Relaxed structures from a DFT study of these cases:
- an O vacancy with added F near the interface of amorphous HfO2 on amorphous Al2O3
- an O vacancy near the interface of amorphous HfO2 on amorphous Al2O3

They can include metastable forms and reference structures, such as a clean host or a free molecule. Learned potentials proposed many of the starting structures, and made any amorphous part.

A periodic cell (Al52FHf40O158, charge +1), relaxed in r2SCAN:
251
Lattice="11 0 0 0 11 0 0 0 23.3476" pbc="T T T"
Al 1.434 1.545 0.036
Al 3.329 7.121 0.087
O 0.756 4.512 0.258
Hf 0.057 6.535 0.309
Hf 4.76 2.216 0.471
Hf 1.285 9.501 0.467
O 2.513 0.159 0.632
O 3.739 5.412 0.585
O 9.668 3.096 0.67
Hf 8.204 1.828 0.795
Hf 8.24 9.088 1.018
Hf 4.624 9.903 1.027
O 1.806 7.577 1.197
O 10.202 8.348 1.174
O 4.592 7.745 1.28
O 8.747 0.025 1.45
O 7.364 5.387 1.528
O 1.057 1.939 1.768
O 6.449 9.825 1.778
O 5.111 3.694 1.932
O 10.131 5.643 2.024
Hf 5.215 5.74 2.032
O 4.508 1.113 2.071
Hf 0.093 3.775 2.237
O 1.034 9.817 2.465
O 7.09 1.754 2.567
O 3.559 9.906 2.71
Hf 2.455 0.736 2.83
O 1.658 4.478 3.075
Hf 2.766 8.085 3.203
Hf 10.585 8.421 3.226
O 8.464 9.06 3.162
Hf 8.407 5.323 3.306
O 3.772 6.381 3.368
Hf 7.404 10.918 3.421
O 9.551 3.551 3.579
O 6.517 6.473 3.58
Hf 5.347 2.631 3.684
O 1.056 7.23 3.771
O 3.525 1.894 4.165
O 9.37 6.982 4.178
O 7.102 3.961 4.279
O 9.015 0.595 4.464
O 1.332 0.859 4.486
O 4.56 4.323 4.508
Hf 2.609 5.164 4.667
Hf 7.431 7.952 4.75
O 6.34 9.762 4.706
O 10.744 9.221 5.029
O 6.513 1.526 5.097
Hf 8.421 2.544 5.059
O 3.12 8.56 5.074
Hf 10.804 0.167 5.521
O 1.915 3.513 5.588
Hf 5.708 5.586 5.689
O 7.733 6.06 5.765
O 5.746 7.62 5.912
O 4.211 0.29 6.049
O 10.054 5.111 6.126
O 1.326 6.063 6.061
Hf 10.539 7.192 6.095
Hf 4.625 9.312 6.063
Hf 2.669 1.652 6.167
O 10.3 2.126 6.192
O 8.56 8.627 6.218
O 3.804 5.881 6.46
O 1.433 0.049 6.864
O 8.082 3.199 6.9
O 4.395 2.854 6.968
Hf 0.63 4.148 7.024
Hf 5.671 1.255 7.214
O 0.911 8.229 7.315
O 9.906 10.651 7.412
O 7.74 0.842 7.491
Hf 8.42 5.134 7.493
O 6.278 5.032 7.559
Hf 7.929 9.852 7.586
Hf 2.549 6.991 7.673
O 5.886 10.144 7.675
O 1.601 2.464 7.845
O 9.588 6.952 7.848
O 3.697 8.732 7.861
Hf 9.428 1.813 8.096
O 10.058 3.828 8.406
O 1.484 5.365 8.403
Hf 0.64 9.959 8.382
O 3.822 0.816 8.592
Hf 4.902 4.022 8.665
O 5.995 2.329 8.958
O 4.118 5.905 9.279
O 10.984 0.847 9.368
O 8.404 9.261 9.368
Hf 4.263 9.982 9.435
O 8.379 5.511 9.535
Hf 2.193 1.688 9.625
O 3.187 3.53 9.689
O 2.114 10.382 9.756
O 2.249 7.345 9.896
Hf 9.437 7.354 9.859
O 0.004 8.685 9.906
O 8.862 2.208 9.99
O 5.786 8.494 9.972
Hf 2.182 5.255 10.284
O 5.837 10.967 10.404
O 0.804 3.777 10.519
Hf 9.604 4.082 10.499
O 5.617 3.98 10.777
Hf 4.531 7.172 10.818
Hf 5.619 1.894 10.969
O 10.56 6.054 10.968
Hf 7.232 9.618 11.046
O 3.722 1.472 11.24
O 3.638 8.989 11.227
Hf 10.148 0.894 11.298
Hf 1.521 8.927 11.349
O 8.399 7.893 11.491
O 1.278 1.465 11.589
O 8.187 0.323 11.72
O 6.151 6.527 11.94
O 8.248 4.425 11.986
Al 6.53 4.795 11.991
O 3.211 5.99 11.967
O 10.943 10.136 12.041
O 10.179 2.758 12.111
Al 0.89 3.196 12.202
Al 2.736 1.22 12.721
Al 10.759 6.293 12.729
O 6.368 2.038 12.811
O 1.109 7.48 12.803
Al 7.481 7.322 12.943
O 0.694 4.816 13.049
O 6.795 9.073 12.955
O 2.082 10.449 13.176
Al 8.036 1.339 13.31
O 2.242 2.926 13.357
O 9.092 6.314 13.511
O 9.793 0.759 13.6
Al 2.742 6.641 13.582
O 4.148 0.654 13.746
O 6.626 4.715 13.773
Al 0.292 10.67 13.794
Al 8.388 4.551 13.901
O 3.479 8.237 13.998
O 8.591 2.82 14.257
Al 3.487 10.015 14.279
O 4.375 5.97 14.369
O 7.079 0.402 14.49
Al 5.561 1.435 14.474
Al 1.515 4.122 14.633
Al 6.824 9.672 14.623
O 6.746 7.319 14.714
O 0.833 1.192 14.813
Al 10.185 2.129 14.832
Al 5.399 4.745 14.997
O 1.983 5.858 15.04
Al 4.878 7.595 14.98
O 10.777 9.629 15.114
O 5.101 3.032 15.202
O 10.805 3.833 15.251
O 5.165 9.492 15.278
O 8.205 9.161 15.592
O 8.404 5.211 15.757
Al 2.194 1.312 15.889
Al 8.17 7.316 15.888
O 2.95 10.702 15.852
O 2.307 3.153 15.98
O 9.613 1.214 16.246
O 9.946 7.074 16.163
O 5.334 0.928 16.34
Al 10.228 5.203 16.339
Al 9.287 10.423 16.259
Al 0.026 8.455 16.408
O 4.36 7.333 16.645
O 5.832 4.885 16.801
Al 2.301 6.38 16.76
Al 5.458 2.574 16.917
Al 4.471 10.456 16.907
O 7.212 2.811 17.185
Al 7.604 4.576 17.218
O 0.744 5.538 17.226
O 1.556 7.985 17.157
Al 8.479 1.647 17.493
O 7.334 7.267 17.504
O 10.275 9.662 17.514
O 8.05 10.966 17.643
O 2.591 1.538 17.661
Al 2.585 3.525 17.693
O 3.204 5.255 17.832
Al 5.582 7.788 17.807
O 9.634 4.367 17.871
F 3.399 9.348 18.018
O 5.736 9.553 18.013
O 3.705 0.745 18.207
O 4.392 3.197 18.311
Al 4.914 5.066 18.382
O 1.24 3.583 18.843
Al 0.139 5.074 18.835
Al 1.892 8.777 18.775
O 7.516 5.033 18.927
Al 7.171 10.121 18.87
O 9.04 2.165 19.039
O 5.273 6.681 19.144
Al 10.668 10.134 19.144
O 1.397 10.563 19.113
Al 7.988 6.877 19.21
Al 8.869 3.923 19.548
O 9.661 6.376 19.52
O 0.252 8.565 19.554
Al 2.762 0.426 19.662
O 7.934 8.771 19.699
O 1.093 6.093 19.963
O 2.82 8.033 20.107
O 6.867 0.397 20.157
O 5.178 4.479 20.232
O 9.733 0.026 20.297
Al 3.961 3.142 20.339
O 2.576 1.987 20.367
Al 8.367 1.407 20.496
Al 1.184 3.14 20.549
Al 10.832 7.23 20.503
O 10.456 4.01 20.584
O 3.892 10.563 20.666
Al 2.599 6.336 20.81
O 7.877 3.171 20.863
Al 5.672 6.078 20.923
O 7.272 6.815 20.878
O 2.71 4.351 21.117
Al 4.022 8.796 21.211
Al 5.467 0.174 21.3
O 5.095 2.198 21.34
Al 7.402 8.488 21.495
O 5.767 9.251 21.51
Al 6.381 3.486 21.636
O 4.262 6.901 21.671
Al 9.735 10.796 22.038
O 0.559 2.466 22.1
O 10.902 7.84 22.146
O 8.707 1.2 22.255
O 6.318 5.099 22.369
O 8.55 9.569 22.38
Al 10.331 3.83 22.486
O 1.952 6.304 22.476
O 9.431 5.445 22.709
O 3.183 8.939 22.86
O 0.254 10.935 22.871
Al 2.489 4.532 23.005
O 5.283 0.33 23.059
Al 7.732 5.84 23.17
O 6.651 2.715 23.263
O 2.904 2.782 23.305
O 7.432 7.587 23.277

A periodic cell (Al52FHf40O158, charge +1), relaxed in r2SCAN:
251
Lattice="11 0 0 0 11 0 0 0 23.3476" pbc="T T T"
Al 3.267 7.146 0.067
O 0.755 4.495 0.182
Hf 0.03 6.517 0.34
Hf 1.171 9.494 0.364
O 2.408 0.153 0.529
Hf 4.696 2.283 0.465
O 9.675 3.055 0.536
O 3.725 5.441 0.537
O 7.146 7.294 0.541
Hf 8.164 1.834 0.827
Hf 4.51 9.983 1.008
Hf 8.069 8.958 1.112
O 1.731 7.583 1.183
O 10.024 8.202 1.209
O 4.42 7.81 1.345
O 8.607 10.982 1.458
O 7.447 5 1.584
O 1.004 1.934 1.686
O 6.31 9.832 1.822
Hf 5.33 5.803 1.874
O 4.396 1.117 2.011
O 5.042 3.741 1.963
O 10.143 5.586 2.019
Hf 0.061 3.736 2.19
O 0.85 9.892 2.344
O 7.029 1.754 2.593
O 3.406 9.916 2.67
Hf 2.348 0.722 2.773
O 1.619 4.428 3.065
Hf 2.867 7.983 3.109
Hf 10.618 8.418 3.19
O 8.426 9.062 3.194
Hf 8.414 5.261 3.344
O 3.871 6.261 3.323
Hf 7.36 10.907 3.416
O 9.524 3.464 3.548
O 6.576 6.465 3.481
Hf 5.295 2.623 3.68
O 1.116 7.236 3.714
O 3.486 1.824 4.142
O 9.402 6.969 4.164
O 7.071 3.947 4.339
O 1.261 0.866 4.447
O 8.973 0.568 4.478
O 4.514 4.221 4.616
Hf 2.615 5.125 4.629
Hf 7.445 7.921 4.739
O 6.338 9.738 4.738
O 3.201 8.496 4.987
O 10.748 9.19 5.02
O 6.468 1.514 5.118
Hf 8.385 2.508 5.071
Hf 10.768 0.139 5.499
O 1.906 3.489 5.571
Hf 5.709 5.537 5.668
O 7.743 6.023 5.726
O 5.755 7.57 5.882
O 1.329 6.039 6.034
Hf 4.635 9.271 6.039
O 4.191 0.252 6.068
Hf 2.65 1.621 6.124
O 10.054 5.075 6.104
Hf 10.543 7.171 6.064
O 10.287 2.099 6.189
O 8.567 8.592 6.219
O 3.806 5.859 6.457
O 1.428 0.026 6.826
O 8.087 3.175 6.92
O 4.371 2.813 6.995
Hf 0.636 4.125 7.008
Hf 5.658 1.225 7.204
O 0.923 8.208 7.298
O 9.909 10.628 7.415
O 7.738 0.818 7.471
O 6.283 5.014 7.541
Hf 8.431 5.114 7.477
Hf 2.554 6.958 7.647
Hf 7.929 9.828 7.571
O 5.886 10.112 7.689
O 1.612 2.435 7.838
O 9.61 6.918 7.833
O 3.701 8.697 7.849
Hf 9.424 1.791 8.086
O 10.075 3.806 8.4
O 1.498 5.338 8.394
Hf 0.66 9.939 8.352
O 3.853 0.784 8.626
Hf 4.907 4.004 8.65
O 6.007 2.316 8.949
O 4.127 5.889 9.283
O 0.006 0.825 9.362
O 8.415 9.233 9.353
Hf 4.29 9.942 9.422
O 8.397 5.488 9.527
Hf 2.228 1.667 9.61
O 3.197 3.517 9.691
O 2.131 10.347 9.748
Hf 9.455 7.33 9.843
O 2.242 7.324 9.902
O 0.01 8.684 9.896
O 8.868 2.192 9.983
O 5.809 8.467 9.98
Hf 2.196 5.247 10.278
O 5.859 10.944 10.423
O 0.809 3.787 10.54
Hf 9.627 4.057 10.486
O 5.654 3.978 10.77
Hf 4.561 7.141 10.824
Hf 5.657 1.886 10.947
O 10.586 6.055 10.972
Hf 7.267 9.602 11.034
O 3.654 8.956 11.229
Hf 10.202 0.853 11.28
O 3.761 1.489 11.252
Hf 1.539 8.892 11.316
O 8.417 7.865 11.478
O 1.313 1.462 11.581
O 8.248 0.294 11.723
O 6.176 6.512 11.946
O 8.303 4.435 11.998
Al 6.58 4.779 11.986
O 3.231 5.973 11.987
O 10.184 2.711 12.093
O 10.987 10.112 12.077
Al 0.888 3.182 12.213
Al 2.774 1.236 12.721
Al 10.787 6.286 12.732
O 6.447 2.08 12.782
O 1.148 7.464 12.822
Al 7.509 7.308 12.943
O 6.848 9.062 12.951
O 0.662 4.782 13.089
O 2.122 10.495 13.212
Al 8.117 1.36 13.287
O 2.236 2.909 13.382
O 9.128 6.336 13.534
O 9.848 0.758 13.641
Al 2.778 6.655 13.595
O 4.202 0.697 13.759
O 6.691 4.757 13.777
Al 0.333 10.671 13.828
Al 8.447 4.566 13.909
O 3.515 8.264 14.018
O 8.648 2.834 14.277
Al 3.539 10.043 14.253
O 7.135 0.423 14.446
Al 5.642 1.504 14.425
O 4.415 6.018 14.411
Al 6.913 9.695 14.595
Al 1.535 4.093 14.657
O 6.781 7.338 14.733
O 0.864 1.181 14.89
Al 10.222 2.12 14.889
Al 5.472 4.809 15.001
O 2.021 5.826 15.046
Al 4.914 7.643 15.006
O 5.165 3.1 15.168
O 10.834 9.652 15.191
O 10.849 3.814 15.328
O 5.248 9.542 15.255
O 8.266 9.177 15.612
O 8.46 5.242 15.784
Al 2.248 1.306 15.919
Al 8.221 7.322 15.894
O 3.04 10.693 15.867
O 2.373 3.138 16.023
O 10.001 7.095 16.229
O 5.468 1.033 16.293
O 9.641 1.217 16.307
Al 9.339 10.428 16.323
Al 10.278 5.205 16.401
Al 0.067 8.484 16.478
O 4.337 7.422 16.677
O 5.882 4.913 16.828
Al 2.33 6.308 16.757
Al 4.614 10.585 16.766
Al 5.527 2.683 16.892
O 7.277 2.886 17.248
O 1.592 7.904 17.187
Al 7.67 4.66 17.272
O 0.796 5.478 17.292
Al 8.484 1.659 17.524
O 7.334 7.274 17.482
O 10.361 9.723 17.629
O 7.989 10.981 17.612
O 2.659 1.457 17.704
Al 2.636 3.521 17.743
Al 5.597 7.794 17.822
O 9.645 4.418 17.936
O 3.249 5.273 17.891
O 5.514 9.587 18.005
O 3.854 0.694 18.175
O 4.44 3.221 18.283
Al 4.976 5.066 18.434
F 2.293 9.93 18.493
Al 6.988 10.23 18.799
O 1.258 3.534 18.88
Al 1.775 8.309 18.897
Al 0.202 5.036 18.953
O 7.583 5.1 19.002
O 9.069 2.1 19.099
O 5.385 6.687 19.171
Al 10.661 10.402 19.249
Al 7.929 6.935 19.261
Al 2.645 0.404 19.508
O 0.817 0.688 19.58
Al 8.853 3.884 19.572
O 9.642 6.755 19.562
O 7.64 8.815 19.57
O 1.127 6.402 19.831
O 0.427 8.934 19.833
O 3.056 7.931 19.983
O 6.686 0.464 20.086
Al 0.973 2.385 20.216
O 5.312 4.48 20.229
O 2.731 2.004 20.309
Al 3.97 3.224 20.388
O 9.389 10.839 20.366
Al 8.251 1.341 20.533
O 10.387 4.164 20.504
Al 10.819 7.474 20.587
O 3.745 10.572 20.642
Al 2.673 6.315 20.805
O 7.882 3.124 20.89
Al 5.702 6.094 21.013
O 7.269 6.926 21.03
O 2.934 4.533 21.1
Al 3.985 8.839 21.215
Al 5.286 0.294 21.276
Al 7.253 8.655 21.297
O 5.086 2.251 21.38
O 5.676 9.359 21.541
Al 6.395 3.486 21.667
O 4.309 6.96 21.739
O 0.486 2.408 21.942
Al 9.516 10.664 22.124
O 8.453 1.045 22.302
O 10.988 8.007 22.256
Al 10.38 3.856 22.385
O 6.346 5.088 22.425
O 1.906 6.337 22.418
O 8.407 9.323 22.444
O 9.439 5.496 22.701
O 3.101 8.941 22.817
Al 2.49 4.555 22.91
O 0.072 10.923 22.853
O 5.16 0.389 23.039
O 2.842 2.795 23.218
Al 1.365 1.553 23.299
O 6.614 2.719 23.3
Al 7.763 5.73 23.318

A periodic cell (Al52FHf40O158, net moment 1 μB), relaxed in r2SCAN:
251
Lattice="11 0 0 0 11 0 0 0 23.3476" pbc="T T T"
Al 3.371 7.109 0.028
O 0.824 4.51 0.158
Hf 0.139 6.547 0.216
Hf 1.256 9.476 0.347
O 2.484 0.143 0.545
Hf 4.765 2.288 0.468
O 9.723 3.073 0.503
O 3.822 5.406 0.525
O 7.27 7.299 0.565
Hf 8.234 1.819 0.762
Hf 8.197 8.966 1.029
Hf 4.602 9.948 0.979
O 10.19 8.27 1.126
O 1.825 7.56 1.154
O 4.506 7.775 1.34
O 8.686 10.992 1.467
O 7.522 4.999 1.585
O 1.042 1.921 1.698
O 6.414 9.796 1.771
Hf 5.392 5.79 1.884
O 4.445 1.163 2.043
O 5.123 3.744 1.979
O 10.255 5.665 2.018
Hf 0.125 3.772 2.152
O 1 9.802 2.376
O 7.104 1.744 2.606
O 3.544 9.923 2.658
Hf 2.401 0.699 2.775
O 1.694 4.386 3.055
Hf 2.944 7.995 3.063
O 8.515 9.01 3.138
Hf 10.721 8.282 3.156
Hf 8.477 5.259 3.319
Hf 7.46 10.877 3.326
O 3.947 6.275 3.354
O 9.591 3.486 3.533
O 6.639 6.464 3.494
Hf 5.307 2.617 3.695
O 1.249 7.132 3.692
O 3.494 1.825 4.166
O 9.446 6.944 4.202
O 7.138 3.987 4.336
O 1.268 0.863 4.445
O 8.975 0.578 4.514
O 4.525 4.222 4.633
Hf 2.592 5.187 4.624
Hf 7.475 7.945 4.72
O 6.403 9.784 4.707
O 3.204 8.573 4.943
O 10.802 9.163 4.951
Hf 8.408 2.535 5.076
O 6.454 1.622 5.217
Hf 10.777 0.11 5.484
O 1.897 3.536 5.6
Hf 5.697 5.586 5.643
O 7.723 6.095 5.809
O 5.748 7.625 5.83
O 1.272 6.067 6.046
Hf 4.633 9.316 6.009
O 4.17 0.297 6.116
Hf 2.616 1.653 6.129
Hf 10.459 7.181 6.119
O 10.287 2.115 6.225
O 10.004 5.079 6.154
O 8.606 8.62 6.208
O 3.782 5.925 6.432
O 1.404 0.038 6.846
O 8.086 3.187 6.94
O 4.303 2.835 7.038
Hf 0.592 4.13 7.026
Hf 5.649 1.278 7.218
O 0.859 8.231 7.315
O 9.884 10.651 7.398
O 6.224 5.005 7.52
Hf 8.372 5.117 7.524
O 7.717 0.855 7.587
Hf 2.501 6.989 7.634
Hf 7.907 9.867 7.553
O 5.868 10.147 7.674
O 3.664 8.729 7.802
O 1.563 2.441 7.879
O 9.538 6.914 7.892
Hf 9.413 1.848 8.134
O 1.479 5.343 8.386
Hf 0.59 9.96 8.365
O 10.034 3.856 8.488
Hf 4.845 4.037 8.649
O 3.831 0.833 8.715
O 5.969 2.385 8.977
O 4.108 5.903 9.302
O 8.349 9.285 9.342
O 10.941 0.844 9.405
Hf 4.23 9.945 9.399
O 8.285 5.486 9.588
Hf 2.166 1.655 9.656
O 3.137 3.514 9.725
O 2.069 10.382 9.74
O 2.199 7.337 9.871
Hf 9.36 7.374 9.876
O 10.945 8.683 9.897
O 5.733 8.473 9.966
O 8.841 2.251 10.063
Hf 2.167 5.253 10.268
O 5.764 10.973 10.425
O 0.679 3.947 10.65
Hf 9.485 4.145 10.619
Hf 4.487 7.173 10.847
Hf 5.489 1.911 10.931
O 5.556 3.993 10.871
Hf 7.173 9.645 11.026
O 10.326 6.137 11.145
O 3.591 8.988 11.195
Hf 10.126 0.93 11.332
Hf 1.479 8.933 11.322
O 3.617 1.515 11.35
O 8.207 7.882 11.415
O 8.191 0.279 11.747
O 1.19 1.554 11.65
O 3.11 6.003 11.974
O 10.915 10.133 12.032
O 6.022 6.535 12.074
O 10.076 2.791 12.217
Al 6.337 4.8 12.186
Al 0.773 3.303 12.302
O 8.12 4.581 12.279
O 6.386 1.972 12.741
Al 2.604 1.266 12.843
O 1.053 7.546 12.803
Al 10.616 6.441 12.884
Al 7.402 7.41 12.944
O 6.742 9.147 12.959
O 0.5 4.91 13.203
O 2.058 10.413 13.174
Al 8.025 1.185 13.364
O 2.157 3.037 13.427
O 9.772 0.666 13.635
Al 2.639 6.718 13.567
O 9.005 6.838 13.727
O 4.091 0.657 13.773
Al 0.264 10.564 13.807
O 3.53 8.238 13.91
O 6.261 4.442 13.955
Al 8.026 4.268 14.089
Al 5.545 1.469 14.256
Al 3.491 10.002 14.269
O 8.538 2.645 14.358
O 4.222 5.9 14.392
O 6.937 0.38 14.573
Al 1.529 4.287 14.654
O 6.646 7.339 14.69
Al 6.77 9.605 14.681
O 0.863 1.114 14.75
Al 10.217 2.035 14.861
Al 4.832 7.504 14.936
O 1.805 6.113 15.053
Al 4.889 4.47 15.201
O 10.848 9.57 15.232
O 5.11 9.488 15.321
O 10.959 3.672 15.403
O 5.126 2.664 15.468
O 8.233 9.091 15.535
Al 8.336 7.187 15.596
O 8.427 5.082 15.686
O 2.968 4.142 15.868
O 2.922 10.543 15.88
Al 1.765 0.816 16.219
O 9.593 1.113 16.244
O 10.07 6.903 16.217
Al 10.345 5.075 16.446
Al 9.256 10.306 16.358
Al 0.032 8.358 16.532
O 4.232 7.295 16.63
O 5.685 4.936 16.83
Al 2.479 6.368 16.778
O 2.356 2.257 16.985
Al 4.338 10.243 17.017
Al 5.427 2.348 17.214
Al 7.455 4.767 17.194
O 1.627 7.913 17.22
O 7.196 2.884 17.269
O 0.972 5.278 17.301
O 7.417 7.003 17.304
Al 8.423 1.631 17.436
F 0.707 0.264 17.469
O 5.228 0.672 17.457
O 7.917 10.95 17.521
Al 2.244 3.887 17.672
Al 5.676 7.518 17.686
O 10.125 9.442 17.657
O 9.738 4.413 17.974
O 5.525 9.231 17.965
O 3.224 5.392 18.212
O 2.994 10.168 18.347
O 4.497 3.205 18.474
Al 4.95 4.98 18.528
Al 2.178 8.656 18.716
Al 6.84 10.2 18.653
O 9.103 2.022 18.993
O 7.625 5.077 18.954
Al 10.792 10.442 19.042
O 1.172 3.562 19.071
Al 0.096 5.055 19.115
O 5.482 6.605 19.153
Al 8.045 6.929 19.17
O 7.659 8.801 19.419
Al 8.81 3.79 19.485
O 9.781 6.828 19.456
O 0.713 9.021 19.616
Al 2.736 0.279 19.688
O 0.969 0.567 19.841
O 1.123 6.258 19.964
O 3.122 7.913 19.973
O 6.744 0.351 20.083
O 2.886 1.939 20.16
Al 1.137 2.296 20.256
Al 4.081 3.186 20.311
O 5.413 4.471 20.325
O 9.524 10.798 20.259
Al 8.306 1.251 20.439
Al 0.031 7.592 20.412
O 10.194 4.202 20.566
Al 2.734 6.238 20.7
O 7.813 2.986 20.753
O 3.873 10.546 20.782
Al 5.845 6.1 20.995
O 7.407 6.945 20.969
O 3.025 4.461 21.1
Al 7.381 8.688 21.167
Al 4.118 8.764 21.226
Al 5.42 0.272 21.335
O 5.128 2.215 21.416
Al 6.438 3.486 21.637
O 5.801 9.319 21.598
O 4.427 6.94 21.721
O 0.588 2.448 21.938
Al 9.674 10.653 22.009
O 0.159 8.082 22.132
O 8.579 1.02 22.24
Al 10.426 3.874 22.349
O 6.5 5.099 22.412
O 2.03 6.316 22.389
O 8.536 9.325 22.362
O 9.528 5.545 22.735
O 3.207 8.919 22.827
Al 2.573 4.53 22.877
O 0.166 10.954 22.869
O 5.31 0.394 23.1
O 2.897 2.77 23.243
Al 1.41 1.538 23.313
O 6.69 2.735 23.291
Al 7.863 5.743 23.329
